Relaxed point defects in GeAc3KTe3 (P21/m)

Each is one defect in a periodic cell, named by the atoms that it adds and removes. Nearby atoms may have rearranged, and its site needn't be the most stable one. Unless it was free, the lattice is the bulk crystal's, which may come from another functional.

Te in place of one Ac atom (Ac17Ge6K6Te19, charge +1), loosely relaxed in r2SCAN+rVV10:
48
Lattice="-9.5739 0 -0.0477 0.0506 0 -13.4468 0 -14.1844 0" pbc="T T T"
Ge -8.484 -13.009 -11.86
Ac -6.121 -10.593 -11.873
Ac -0.972 -5.925 -11.867
Ac -6.12 -1.248 -11.865
Te -3.604 -13.011 -11.819
Ac -1.059 -10.619 -11.848
Ge -8.358 -8.306 -11.834
Te -3.576 -8.243 -11.785
Ac -6.158 -5.931 -11.771
Te -3.581 -3.596 -11.784
Ge -8.349 -3.538 -11.828
Ac -1.048 -1.234 -11.844
Ac -8.42 -13.011 -8.646
Te -6.102 -10.673 -8.589
Ac -8.366 -8.283 -8.599
Ac -8.357 -3.557 -8.592
Te -6.102 -1.162 -8.581
Te -6.085 -5.922 -8.494
K -3.63 -13.011 -8.378
Te -1.156 -10.615 -8.416
Te -1.113 -5.914 -8.378
Te -1.151 -1.224 -8.409
K -3.635 -8.276 -8.349
K -3.638 -3.559 -8.347
Te -8.419 -12.999 -5.32
K -5.921 -10.678 -5.117
Te -8.393 -8.289 -5.09
K -5.871 -5.916 -5.107
Te -8.385 -3.54 -5.093
K -5.929 -1.142 -5.118
Te -3.419 -13.011 -4.971
Ac -1.106 -10.691 -4.985
Ac -1.094 -1.138 -4.98
Te -3.396 -8.31 -4.945
Ac -1.133 -5.904 -4.895
Te -3.402 -3.504 -4.945
Ac -3.512 -13.014 -1.704
Te -5.888 -10.549 -1.683
Ac -3.33 -8.291 -1.667
Te -5.869 -5.929 -1.663
Ge -1.099 -5.896 -1.667
Ac -3.375 -3.553 -1.673
Te -5.888 -1.274 -1.686
Ge -1.248 -10.706 -1.616
Ac -8.428 -8.289 -1.619
Ac -8.412 -3.56 -1.614
Ge -1.191 -1.147 -1.618
Te -9.291 -13.044 -1.134

Te in place of one Ac atom (Ac17Ge6K6Te19, charge -1), loosely relaxed in r2SCAN+rVV10:
48
Lattice="-9.5739 0 -0.0477 0.0506 0 -13.4468 0 -14.1844 0" pbc="T T T"
Ac -1.019 -10.67 -11.913
Ac -6.154 -10.617 -11.883
Ac -0.986 -5.907 -11.894
Ac -6.144 -1.197 -11.865
Ac -1.025 -1.155 -11.916
Ge -8.345 -13.006 -11.75
Te -3.614 -12.998 -11.784
Ge -8.348 -8.283 -11.829
Te -3.561 -8.259 -11.792
Ac -6.158 -5.913 -11.804
Te -3.569 -3.571 -11.806
Ge -8.346 -3.542 -11.826
Ac -8.383 -13.003 -8.628
Te -6.072 -10.636 -8.567
Ac -8.357 -8.284 -8.632
Ac -8.36 -3.538 -8.622
Te -6.068 -1.189 -8.56
Te -6.072 -5.909 -8.518
K -3.614 -13 -8.367
Te -1.13 -10.61 -8.417
K -3.609 -8.269 -8.374
Te -1.096 -5.911 -8.378
K -3.607 -3.556 -8.385
Te -1.131 -1.206 -8.422
Te -8.398 -13.001 -5.293
K -5.907 -10.669 -5.105
Te -8.368 -8.268 -5.128
K -5.866 -5.915 -5.127
Te -8.367 -3.55 -5.126
K -5.912 -1.142 -5.108
Te -3.41 -13.001 -4.964
Te -3.392 -8.288 -4.988
Te -3.405 -3.524 -5.001
Ac -1.087 -10.666 -4.912
Ac -1.118 -5.905 -4.879
Ac -1.089 -1.151 -4.918
Ac -3.382 -12.989 -1.661
Te -5.837 -10.56 -1.688
Ge -1.209 -10.543 -1.698
Ac -3.335 -8.256 -1.686
Te -5.899 -5.921 -1.686
Ge -1.084 -5.909 -1.669
Ac -3.363 -3.556 -1.707
Ge -1.211 -1.306 -1.708
Te -5.837 -1.248 -1.688
Ac -8.454 -8.29 -1.645
Ac -8.443 -3.49 -1.624
Te -9.479 -13.035 -0.973

Te in place of one Ac atom (Ac17Ge6K6Te19, charge -3), relaxed in r2SCAN+rVV10:
48
Lattice="-9.5739 0 -0.0477 0.0506 0 -13.4468 0 -14.1844 0" pbc="T T T"
Ac -1.095 -10.747 -12.006
Ac -1.09 -1.081 -12.001
Ac -1.029 -5.925 -11.916
Ge -8.349 -13.004 -11.813
Ac -6.155 -10.654 -11.838
Ge -8.378 -8.268 -11.792
Te -3.61 -8.272 -11.797
Ac -6.229 -5.907 -11.787
Ge -8.397 -3.564 -11.784
Te -3.612 -3.559 -11.8
Ac -6.155 -1.163 -11.843
Te -3.707 -13.006 -11.747
Ac -8.418 -13.003 -8.634
Ac -8.432 -8.293 -8.634
Ac -8.438 -3.534 -8.628
Te -6.137 -10.629 -8.507
Te -6.113 -5.915 -8.495
Te -6.14 -1.198 -8.507
K -3.651 -13.003 -8.439
Te -1.144 -10.638 -8.404
K -3.649 -8.3 -8.382
Te -1.18 -5.915 -8.383
K -3.65 -3.527 -8.38
Te -1.149 -1.181 -8.412
Te -3.553 -13.005 -5.165
Te -8.416 -13.006 -5.131
K -5.939 -10.655 -5.087
Te -8.468 -8.311 -5.147
K -5.974 -5.906 -5.108
Te -8.483 -3.521 -5.144
K -5.939 -1.178 -5.07
Te -3.478 -8.283 -4.992
Te -3.476 -3.549 -4.986
Ac -1.172 -5.919 -4.855
Ac -1.269 -10.761 -4.766
Ac -1.269 -1.066 -4.774
Te -1.95 -12.939 -1.663
Te -5.957 -10.567 -1.67
Ge -1.046 -10.284 -1.664
Ac -3.417 -8.303 -1.682
Te -5.916 -5.88 -1.668
Ge -1.198 -5.921 -1.685
Ac -3.37 -3.556 -1.678
Ge -1.071 -1.474 -1.672
Te -5.971 -1.285 -1.664
Ac -8.353 -13.006 -1.634
Ac -8.441 -8.247 -1.628
Ac -8.48 -3.565 -1.621

Te in place of one Ac atom (Ac17Ge6K6Te19, charge -2, atomic moments summing to 0.4 μB), loosely relaxed in r2SCAN+rVV10:
48
Lattice="-9.5739 0 -0.0477 0.0506 0 -13.4468 0 -14.1844 0" pbc="T T T"
Ac -1.084 -10.754 -11.967
Ac -1.075 -1.074 -11.965
Ac -1.03 -5.921 -11.897
Ge -8.351 -13.006 -11.814
Ac -6.155 -10.655 -11.823
Ge -8.387 -8.267 -11.803
Te -3.604 -8.277 -11.805
Ac -6.229 -5.907 -11.779
Ge -8.404 -3.558 -11.795
Te -3.602 -3.549 -11.811
Ac -6.153 -1.165 -11.826
Te -3.711 -13.006 -11.727
Ac -8.395 -13.001 -8.629
Ac -8.425 -8.289 -8.627
Ac -8.428 -3.537 -8.626
Te -6.132 -10.62 -8.505
Te -6.108 -5.914 -8.499
Te -6.135 -1.204 -8.504
K -3.654 -13.004 -8.427
Te -1.14 -10.641 -8.402
K -3.645 -8.298 -8.38
Te -1.176 -5.913 -8.384
K -3.647 -3.528 -8.382
Te -1.141 -1.176 -8.413
Te -3.553 -13.008 -5.152
Te -8.426 -13.005 -5.124
K -5.945 -10.654 -5.089
Te -8.475 -8.308 -5.135
K -5.977 -5.908 -5.116
Te -8.487 -3.527 -5.135
K -5.949 -1.179 -5.078
Te -3.483 -8.282 -4.985
Te -3.48 -3.546 -4.979
Ac -1.18 -5.921 -4.875
Ac -1.269 -1.074 -4.858
Ac -1.275 -10.754 -4.836
Te -5.961 -10.553 -1.668
Ge -1.031 -10.377 -1.678
Ac -3.424 -8.296 -1.688
Te -5.921 -5.89 -1.673
Ge -1.217 -5.922 -1.683
Ac -3.387 -3.533 -1.688
Ge -0.999 -1.387 -1.694
Te -5.965 -1.298 -1.664
Ac -8.342 -13.014 -1.634
Te -2.011 -12.951 -1.625
Ac -8.46 -8.25 -1.619
Ac -8.489 -3.57 -1.62

Ge in place of one Te atom (Ac18Ge7K6Te17, charge -2), relaxed in r2SCAN+rVV10:
48
Lattice="-9.5739 0 -0.0477 0.0506 0 -13.4468 0 -14.1844 0" pbc="T T T"
Ge -3.556 -13.001 -11.942
Ac -1.132 -10.768 -11.853
Ac -0.97 -5.911 -11.876
Ac -1.14 -1.058 -11.858
Ge -8.348 -13.01 -11.808
Ac -5.992 -10.788 -11.803
Ge -8.356 -8.306 -11.833
Te -3.578 -8.248 -11.816
Ac -6.19 -5.915 -11.814
Te -3.583 -3.584 -11.821
Ge -8.348 -3.523 -11.827
Ac -5.994 -1.043 -11.814
Ac -8.361 -8.292 -8.653
Ac -8.356 -3.536 -8.656
Ac -8.354 -13.006 -8.632
K -3.584 -13.005 -8.49
Te -6.073 -10.636 -8.489
Te -6.062 -5.914 -8.516
Te -6.066 -1.191 -8.495
Te -1.098 -10.634 -8.352
K -3.596 -8.283 -8.385
Te -1.109 -5.914 -8.378
K -3.595 -3.548 -8.39
Te -1.095 -1.193 -8.351
Te -8.408 -13.01 -5.107
K -5.916 -10.647 -5.112
Te -8.409 -8.272 -5.127
K -5.927 -5.913 -5.119
Te -8.411 -3.559 -5.124
K -5.914 -1.184 -5.119
Te -3.445 -13.005 -4.983
Te -3.455 -8.272 -4.989
Te -3.451 -3.56 -4.993
Ac -1.164 -10.649 -4.861
Ac -1.146 -5.919 -4.873
Ac -1.166 -1.178 -4.858
Te -5.973 -10.616 -1.712
Ge -1.16 -10.626 -1.706
Ac -3.355 -8.291 -1.69
Te -5.936 -5.912 -1.696
Ge -1.178 -5.909 -1.689
Ac -3.355 -3.538 -1.689
Te -5.973 -1.212 -1.724
Ge -1.155 -1.209 -1.7
Ac -8.541 -13.01 -1.576
Ac -3.421 -13.013 -1.57
Ac -8.526 -8.311 -1.582
Ac -8.525 -3.515 -1.583

Ge in place of one Te atom (Ac18Ge7K6Te17, charge -1, atomic moments summing to 0.5 μB), loosely relaxed in r2SCAN+rVV10:
48
Lattice="-9.5739 0 -0.0477 0.0506 0 -13.4468 0 -14.1844 0" pbc="T T T"
Ge -3.56 -12.995 -11.948
Ac -1.063 -10.702 -11.859
Ac -0.966 -5.911 -11.88
Ac -1.061 -1.121 -11.868
Ge -8.338 -13.005 -11.807
Ac -6.069 -10.715 -11.811
Ge -8.357 -8.278 -11.814
Te -3.572 -8.252 -11.818
Ac -6.178 -5.916 -11.801
Te -3.576 -3.569 -11.815
Ge -8.336 -3.539 -11.831
Ac -6.06 -1.107 -11.826
Ac -8.354 -13.007 -8.618
Ac -8.354 -8.277 -8.636
Ac -8.341 -3.545 -8.632
K -3.57 -12.994 -8.473
Te -6.061 -10.645 -8.51
Te -6.058 -5.918 -8.505
Te -6.046 -1.175 -8.523
Te -1.099 -10.636 -8.356
K -3.592 -8.28 -8.382
Te -1.103 -5.907 -8.386
K -3.595 -3.553 -8.383
Te -1.102 -1.19 -8.371
Te -8.415 -13.011 -5.108
K -5.921 -10.647 -5.119
Te -8.416 -8.279 -5.111
K -5.923 -5.916 -5.111
Te -8.414 -3.555 -5.122
K -5.921 -1.186 -5.129
Te -3.462 -13.011 -4.974
Te -3.455 -8.28 -4.986
Te -3.456 -3.551 -4.99
Ac -1.17 -10.651 -4.867
Ac -1.158 -5.914 -4.88
Ac -1.169 -1.186 -4.868
Te -5.964 -10.626 -1.706
Ge -1.187 -10.647 -1.671
Ac -3.363 -8.278 -1.692
Te -5.942 -5.922 -1.683
Ge -1.182 -5.91 -1.693
Ac -3.363 -3.552 -1.696
Te -5.972 -1.209 -1.726
Ge -1.164 -1.202 -1.689
Ac -8.541 -13.01 -1.585
Ac -3.422 -13.029 -1.611
Ac -8.533 -8.294 -1.581
Ac -8.525 -3.539 -1.584

Ge in place of one K atom (Ac18Ge7K5Te18, charge +1), relaxed in r2SCAN+rVV10:
48
Lattice="-9.5739 0 -0.0477 0.0506 0 -13.4468 0 -14.1844 0" pbc="T T T"
Ac -1.003 -10.651 -11.88
Ac -0.99 -5.914 -11.87
Ac -1.007 -1.17 -11.886
Ge -8.338 -13.006 -11.819
Te -3.572 -13.003 -11.8
Ac -6.131 -10.658 -11.825
Ge -8.326 -8.315 -11.789
Te -3.572 -8.271 -11.816
Ac -6.143 -5.907 -11.788
Te -3.572 -3.555 -11.818
Ge -8.334 -3.514 -11.793
Ac -6.132 -1.16 -11.825
Ac -8.392 -13 -8.619
Ac -8.321 -8.326 -8.598
Ac -8.356 -3.501 -8.598
Te -5.851 -10.839 -8.481
Te -6.098 -5.9 -8.5
Te -5.839 -0.987 -8.488
Te -1.182 -10.692 -8.405
K -3.568 -8.226 -8.384
Te -1.004 -5.925 -8.384
K -3.558 -3.591 -8.386
Te -1.165 -1.116 -8.406
Ge -3.901 -12.993 -8.175
Te -3.516 -13.008 -5.298
Te -8.423 -13.006 -5.13
K -5.942 -10.621 -5.093
Te -8.414 -8.294 -5.129
K -5.933 -5.91 -5.108
Te -8.418 -3.534 -5.127
K -5.944 -1.211 -5.099
Te -3.459 -8.269 -4.991
Te -3.455 -3.559 -4.995
Ac -1.168 -10.631 -4.936
Ac -1.155 -5.915 -4.894
Ac -1.167 -1.196 -4.933
Ac -3.384 -13.008 -1.728
Te -5.934 -10.65 -1.69
Ge -1.198 -10.659 -1.712
Ac -3.369 -8.272 -1.703
Te -5.957 -5.91 -1.674
Ge -1.14 -5.913 -1.668
Ac -3.366 -3.556 -1.705
Te -5.935 -1.177 -1.69
Ge -1.197 -1.16 -1.717
Ac -8.537 -13.004 -1.644
Ac -8.518 -8.282 -1.619
Ac -8.524 -3.542 -1.622

Ge in place of one Ac atom (Ac17Ge7K6Te18, charge +1), loosely relaxed in r2SCAN+rVV10:
48
Lattice="-9.5739 0 -0.0477 0.0506 0 -13.4468 0 -14.1844 0" pbc="T T T"
Ge -8.535 -13.019 -11.983
Ac -6.169 -10.618 -11.918
Ac -0.988 -5.937 -11.86
Ac -6.169 -1.236 -11.904
Te -3.677 -13.01 -11.837
Ac -1.073 -10.603 -11.824
Ge -8.369 -8.292 -11.829
Te -3.599 -8.262 -11.803
Ac -6.16 -5.937 -11.777
Ge -8.366 -3.554 -11.824
Te -3.597 -3.587 -11.81
Ac -1.074 -1.273 -11.806
Ac -8.396 -13.016 -8.695
Te -6.085 -10.672 -8.629
Ac -8.359 -8.294 -8.593
Ac -8.349 -3.553 -8.576
Te -6.086 -1.171 -8.62
Te -6.075 -5.926 -8.496
K -3.629 -13.015 -8.405
Te -1.137 -10.636 -8.402
K -3.62 -8.287 -8.356
Te -1.102 -5.919 -8.381
K -3.624 -3.561 -8.355
Te -1.136 -1.209 -8.4
Te -8.368 -13.006 -5.371
K -5.891 -10.668 -5.159
K -5.895 -1.172 -5.155
Te -8.379 -8.306 -5.085
K -5.848 -5.922 -5.101
Te -8.37 -3.537 -5.078
Te -3.417 -13.018 -5.016
Te -3.356 -8.326 -4.954
Te -3.355 -3.507 -4.954
Ac -1.073 -10.731 -4.948
Ac -1.104 -5.913 -4.901
Ac -1.059 -1.113 -4.946
Ac -3.588 -13.013 -1.748
Te -5.841 -10.514 -1.721
Ac -3.297 -8.285 -1.681
Te -5.855 -5.919 -1.662
Ge -1.068 -5.921 -1.676
Ac -3.297 -3.541 -1.687
Te -5.853 -1.328 -1.717
Ge -1.172 -10.827 -1.598
Ac -8.417 -8.306 -1.611
Ac -8.424 -3.547 -1.596
Ge -1.123 -1.012 -1.612
Ge -0.188 -13.018 -0.759

Ge in place of one Ac atom (Ac17Ge7K6Te18, charge -1), loosely relaxed in r2SCAN+rVV10:
48
Lattice="-9.5739 0 -0.0477 0.0506 0 -13.4468 0 -14.1844 0" pbc="T T T"
Ge -8.524 -12.992 -11.931
Ac -1.061 -10.655 -11.876
Ac -6.191 -10.631 -11.9
Ac -0.996 -5.904 -11.886
Ac -6.183 -1.181 -11.907
Ac -1.05 -1.174 -11.893
Te -3.649 -13.001 -11.796
Ge -8.363 -8.273 -11.82
Te -3.596 -8.248 -11.79
Ac -6.153 -5.913 -11.796
Te -3.606 -3.567 -11.792
Ge -8.356 -3.54 -11.821
Ac -8.417 -12.999 -8.733
Te -6.083 -10.65 -8.59
Ac -8.368 -8.286 -8.619
Ac -8.365 -3.536 -8.619
Te -6.084 -1.168 -8.594
Te -6.085 -5.911 -8.493
K -3.612 -13.002 -8.373
Te -1.144 -10.604 -8.375
K -3.618 -8.27 -8.367
Te -1.103 -5.908 -8.379
K -3.618 -3.549 -8.369
Te -1.139 -1.212 -8.385
Te -8.386 -13.002 -5.369
K -5.898 -10.682 -5.116
Te -8.365 -8.282 -5.1
K -5.85 -5.914 -5.097
Te -8.365 -3.546 -5.106
K -5.902 -1.141 -5.122
Te -3.397 -13.007 -4.974
Te -3.371 -8.311 -4.97
Te -3.375 -3.511 -4.974
Ac -1.057 -10.708 -4.883
Ac -1.115 -5.906 -4.876
Ac -1.054 -1.121 -4.884
Ac -3.421 -13.006 -1.679
Te -5.862 -10.541 -1.695
Ac -3.278 -8.329 -1.672
Te -5.882 -5.911 -1.664
Ge -1.079 -5.895 -1.681
Ac -3.313 -3.495 -1.676
Te -5.86 -1.267 -1.704
Ge -1.2 -10.743 -1.575
Ac -8.441 -8.326 -1.607
Ac -8.437 -3.502 -1.615
Ge -1.156 -1.086 -1.594
Ge -9.194 -13.007 -1.179

K in place of one Te atom (Ac18Ge6K7Te17, charge +1), relaxed in r2SCAN+rVV10:
48
Lattice="-9.5739 0 -0.0477 0.0506 0 -13.4468 0 -14.1844 0" pbc="T T T"
Te -3.544 -13.01 -11.972
Ac -0.964 -10.643 -11.877
Ac -0.964 -1.185 -11.869
Ge -8.309 -13.004 -11.776
Ac -6.101 -10.642 -11.771
Ge -8.307 -8.295 -11.786
Te -3.543 -8.288 -11.791
Ac -6.113 -5.91 -11.781
Ac -0.968 -5.918 -11.847
Ge -8.309 -3.541 -11.794
Te -3.542 -3.539 -11.786
Ac -6.103 -1.182 -11.765
K -3.404 -13.002 -8.751
Ac -8.338 -13.006 -8.606
Ac -8.322 -8.266 -8.573
Ac -8.323 -3.556 -8.571
Te -6.026 -5.909 -8.49
Te -5.984 -10.682 -8.416
Te -1.067 -10.637 -8.354
K -3.556 -8.267 -8.372
Te -1.072 -5.913 -8.379
K -3.556 -3.551 -8.363
Te -1.064 -1.186 -8.351
Te -5.986 -1.144 -8.41
K -4.812 -13.016 -5.931
Te -8.257 -13.011 -5.072
Te -8.53 -8.201 -5.087
K -5.905 -5.922 -5.101
Te -8.53 -3.636 -5.109
K -6.103 -10.279 -4.977
Te -3.436 -8.367 -4.968
Te -3.445 -3.465 -4.962
K -6.112 -1.552 -4.962
Ac -1.118 -10.699 -4.861
Ac -1.259 -5.915 -4.883
Ac -1.116 -1.137 -4.846
Ac -3.274 -13.012 -1.774
Ge -1.108 -10.652 -1.68
Ac -3.331 -8.296 -1.661
Te -5.894 -5.92 -1.671
Ac -3.33 -3.549 -1.657
Ge -1.101 -1.189 -1.676
Ac -8.451 -13.01 -1.573
Te -5.891 -10.663 -1.649
Ac -8.49 -8.258 -1.595
Ge -1.157 -5.917 -1.649
Ac -8.486 -3.577 -1.592
Te -5.892 -1.177 -1.643

K in place of one Te atom (Ac18Ge6K7Te17, charge +3), relaxed in r2SCAN+rVV10:
48
Lattice="-9.5739 0 -0.0477 0.0506 0 -13.4468 0 -14.1844 0" pbc="T T T"
Te -3.544 -13.006 -11.932
Ac -0.952 -10.627 -11.854
Ac -0.954 -1.212 -11.852
Ge -8.327 -13.01 -11.788
Ac -6.123 -10.632 -11.772
Ge -8.324 -8.298 -11.8
Te -3.548 -8.304 -11.797
Ac -6.088 -5.917 -11.772
Ac -1.002 -5.918 -11.839
Ge -8.32 -3.538 -11.797
Te -3.551 -3.53 -11.796
Ac -6.123 -1.197 -11.774
K -3.393 -13.009 -8.767
Ac -8.357 -13.008 -8.638
Ac -8.323 -8.252 -8.594
Ac -8.318 -3.577 -8.592
Te -6.031 -5.916 -8.484
Te -5.981 -10.697 -8.398
K -3.556 -8.27 -8.382
Te -1.075 -5.912 -8.372
K -3.558 -3.559 -8.382
Te -5.979 -1.129 -8.399
Te -1.083 -10.652 -8.28
Te -1.081 -1.179 -8.275
K -4.946 -12.991 -6.003
Te -8.279 -13.008 -5.092
Te -8.478 -8.061 -5.089
K -5.804 -5.919 -5.108
Te -8.473 -3.77 -5.082
K -6.154 -10.218 -4.971
Te -3.42 -8.457 -4.986
Te -3.424 -3.377 -4.985
K -6.152 -1.606 -4.979
Ac -0.916 -10.505 -4.855
Ac -1.34 -5.918 -4.885
Ac -0.919 -1.321 -4.85
Te -5.885 -10.689 -1.678
Ge -1.142 -10.678 -1.727
Ac -3.35 -8.297 -1.664
Te -5.91 -5.913 -1.679
Ge -1.177 -5.915 -1.665
Ac -3.35 -3.543 -1.661
Ge -1.142 -1.155 -1.719
Te -5.884 -1.147 -1.684
Ac -8.463 -13.01 -1.573
Ac -3.304 -13.013 -1.628
Ac -8.49 -8.228 -1.567
Ac -8.494 -3.606 -1.563

K in place of one Te atom (Ac18Ge6K7Te17, charge +2, atomic moments summing to 0.3 μB), loosely relaxed in r2SCAN+rVV10:
48
Lattice="-9.5739 0 -0.0477 0.0506 0 -13.4468 0 -14.1844 0" pbc="T T T"
Te -3.54 -13.007 -11.977
Ac -0.947 -10.633 -11.864
Ac -0.949 -1.2 -11.865
Ge -8.308 -13.008 -11.785
Ac -6.112 -10.635 -11.769
Ge -8.311 -8.297 -11.793
Te -3.543 -8.296 -11.791
Ac -6.1 -5.914 -11.77
Ac -0.978 -5.918 -11.841
Ge -8.31 -3.539 -11.794
Te -3.544 -3.534 -11.79
Ac -6.112 -1.192 -11.769
K -3.389 -13.004 -8.771
Ac -8.348 -13.006 -8.624
Ac -8.32 -8.261 -8.587
Ac -8.32 -3.566 -8.585
Te -6.031 -5.913 -8.481
Te -5.974 -10.693 -8.403
K -3.553 -8.266 -8.372
Te -1.069 -5.912 -8.371
K -3.556 -3.56 -8.37
Te -5.976 -1.133 -8.402
Te -1.071 -10.642 -8.313
Te -1.073 -1.186 -8.315
K -4.859 -13.008 -5.963
Te -8.266 -13.011 -5.087
Te -8.524 -8.16 -5.09
K -5.875 -5.92 -5.099
Te -8.522 -3.677 -5.092
K -6.131 -10.255 -4.97
Te -3.435 -8.412 -4.972
Te -3.445 -3.42 -4.971
K -6.136 -1.575 -4.967
Ac -1.307 -5.914 -4.88
Ac -1.057 -10.643 -4.846
Ac -1.059 -1.194 -4.844
Ac -3.27 -13.012 -1.754
Te -5.881 -10.675 -1.663
Ge -1.12 -10.658 -1.696
Ac -3.335 -8.29 -1.66
Te -5.9 -5.911 -1.672
Ge -1.163 -5.915 -1.657
Ac -3.333 -3.548 -1.659
Te -5.882 -1.163 -1.664
Ge -1.118 -1.173 -1.693
Ac -8.457 -13.01 -1.574
Ac -8.49 -8.243 -1.575
Ac -8.493 -3.59 -1.575

K in place of one Ge atom (Ac18Ge5K7Te18, charge +3), loosely relaxed in r2SCAN+rVV10:
48
Lattice="-9.5739 0 -0.0477 0.0506 0 -13.4468 0 -14.1844 0" pbc="T T T"
Ac -1.185 -10.432 -11.979
Ac -0.922 -5.92 -11.951
Ac -1.209 -1.401 -11.97
Ac -5.898 -10.345 -11.896
Ge -8.341 -8.364 -11.874
Te -3.561 -8.107 -11.865
Ac -6.232 -5.907 -11.852
Te -3.538 -3.714 -11.86
Ge -8.353 -3.459 -11.876
Ac -5.915 -1.489 -11.904
Te -3.623 -13.005 -11.848
K -8.246 -13.012 -10.792
Te -6.152 -1.045 -8.657
Te -6.149 -10.779 -8.649
Ac -8.352 -8.287 -8.632
Te -6.06 -5.914 -8.59
Ac -8.352 -3.539 -8.628
Te -0.972 -10.791 -8.486
Te -1.101 -5.912 -8.483
Te -0.969 -1.034 -8.488
K -3.569 -13.005 -8.427
K -3.585 -8.341 -8.41
K -3.59 -3.484 -8.409
Ac -8.288 -13.002 -7.638
Te -8.433 -8.324 -5.179
K -5.959 -5.914 -5.185
Te -8.431 -3.506 -5.177
K -5.885 -10.592 -5.13
Te -3.46 -8.246 -5.053
Te -3.461 -3.579 -5.055
K -5.885 -1.235 -5.133
Te -3.476 -13.006 -5.026
Ac -1.145 -5.914 -5.003
Ac -1.242 -10.61 -4.866
Ac -1.243 -1.218 -4.866
Te -8.413 -13.012 -4.608
Ac -3.405 -8.223 -1.806
Ac -3.409 -3.607 -1.807
Ac -3.439 -13.007 -1.716
Te -5.97 -10.639 -1.703
Ge -1.21 -10.635 -1.671
Ac -8.518 -8.279 -1.719
Te -5.971 -5.918 -1.721
Ge -1.166 -5.914 -1.73
Ac -8.519 -3.544 -1.716
Te -5.977 -1.185 -1.709
Ge -1.215 -1.197 -1.666
Ac -8.597 -13 -1.448

K in place of one Ge atom (Ac18Ge5K7Te18, charge +5), loosely relaxed in r2SCAN+rVV10:
48
Lattice="-9.5739 0 -0.0477 0.0506 0 -13.4468 0 -14.1844 0" pbc="T T T"
Ac -1.276 -10.325 -11.924
Ge -8.343 -8.435 -11.858
Te -3.515 -7.954 -11.851
Ac -0.824 -5.907 -11.946
Ge -8.328 -3.393 -11.864
Ac -5.789 -1.592 -11.859
Ac -1.28 -1.497 -11.919
Te -3.691 -12.997 -11.801
Ac -5.774 -10.202 -11.839
Ac -6.286 -5.908 -11.838
Te -3.525 -3.853 -11.848
K -8.065 -12.954 -11.118
Te -6.156 -10.799 -8.681
Te -6.159 -1.033 -8.695
Ac -8.363 -8.301 -8.583
Te -6.079 -5.924 -8.597
Ac -8.352 -3.533 -8.582
Te -1.022 -10.79 -8.544
Te -1.093 -5.91 -8.488
Te -1.026 -1.056 -8.534
K -3.596 -13.011 -8.373
K -3.604 -8.315 -8.381
K -3.617 -3.525 -8.384
Ac -8.35 -13.015 -7.797
Te -8.437 -8.353 -5.156
K -5.978 -5.916 -5.185
Te -8.439 -3.475 -5.156
K -5.886 -10.606 -5.129
K -5.884 -1.224 -5.142
Te -3.483 -13.003 -4.983
Te -3.471 -8.25 -5.041
Ac -1.125 -5.917 -5.014
Te -3.475 -3.583 -5.04
Ac -1.263 -10.615 -4.872
Ac -1.272 -1.215 -4.876
Te -8.41 -13.011 -4.738
Ac -3.394 -8.179 -1.815
Ac -3.391 -3.648 -1.808
Ac -3.431 -13.013 -1.681
Ac -8.512 -8.301 -1.711
Te -5.978 -5.915 -1.705
Ge -1.143 -5.922 -1.713
Ac -8.518 -3.524 -1.714
Ac -8.615 -13.012 -1.644
Te -6 -10.7 -1.606
Ge -1.189 -10.672 -1.598
Ge -1.191 -1.163 -1.587
Te -5.995 -1.146 -1.639

K in place of one Ge atom (Ac18Ge5K7Te18, charge +4, atomic moments summing to 0.4 μB), loosely relaxed in r2SCAN+rVV10:
48
Lattice="-9.5739 0 -0.0477 0.0506 0 -13.4468 0 -14.1844 0" pbc="T T T"
Ac -1.217 -10.394 -11.97
Ac -0.888 -5.914 -11.953
Ac -1.229 -1.429 -11.966
Ac -5.849 -10.284 -11.883
Ge -8.344 -8.395 -11.87
Te -3.541 -8.049 -11.858
Te -3.537 -3.772 -11.854
Ge -8.343 -3.431 -11.872
Ac -5.862 -1.536 -11.89
Te -3.65 -13.001 -11.822
Ac -6.254 -5.911 -11.843
K -8.167 -13 -10.868
Te -6.151 -10.787 -8.674
Te -6.153 -1.04 -8.681
Ac -8.359 -8.288 -8.607
Te -6.068 -5.916 -8.595
Ac -8.355 -3.54 -8.604
Te -0.99 -10.79 -8.526
Te -1.097 -5.91 -8.487
Te -0.99 -1.042 -8.521
K -3.576 -13.007 -8.399
K -3.589 -8.317 -8.393
K -3.596 -3.509 -8.394
Ac -8.315 -13.006 -7.705
Te -8.429 -8.342 -5.171
K -5.969 -5.915 -5.189
Te -8.428 -3.487 -5.17
K -5.878 -10.598 -5.124
Te -3.463 -8.243 -5.051
Te -3.467 -3.585 -5.051
K -5.877 -1.232 -5.131
Te -3.472 -13.006 -5.013
Ac -1.127 -5.913 -5.008
Ac -1.251 -10.606 -4.856
Ac -1.255 -1.224 -4.859
Te -8.405 -13.014 -4.658
Ac -3.398 -8.197 -1.813
Ac -3.397 -3.63 -1.811
Ac -3.438 -13.01 -1.71
Te -5.979 -10.668 -1.662
Ac -8.527 -8.3 -1.723
Te -5.986 -5.911 -1.716
Ge -1.15 -5.917 -1.72
Ac -8.531 -3.518 -1.719
Te -5.984 -1.166 -1.673
Ge -1.215 -10.653 -1.647
Ge -1.219 -1.183 -1.641
Ac -8.63 -13.004 -1.503
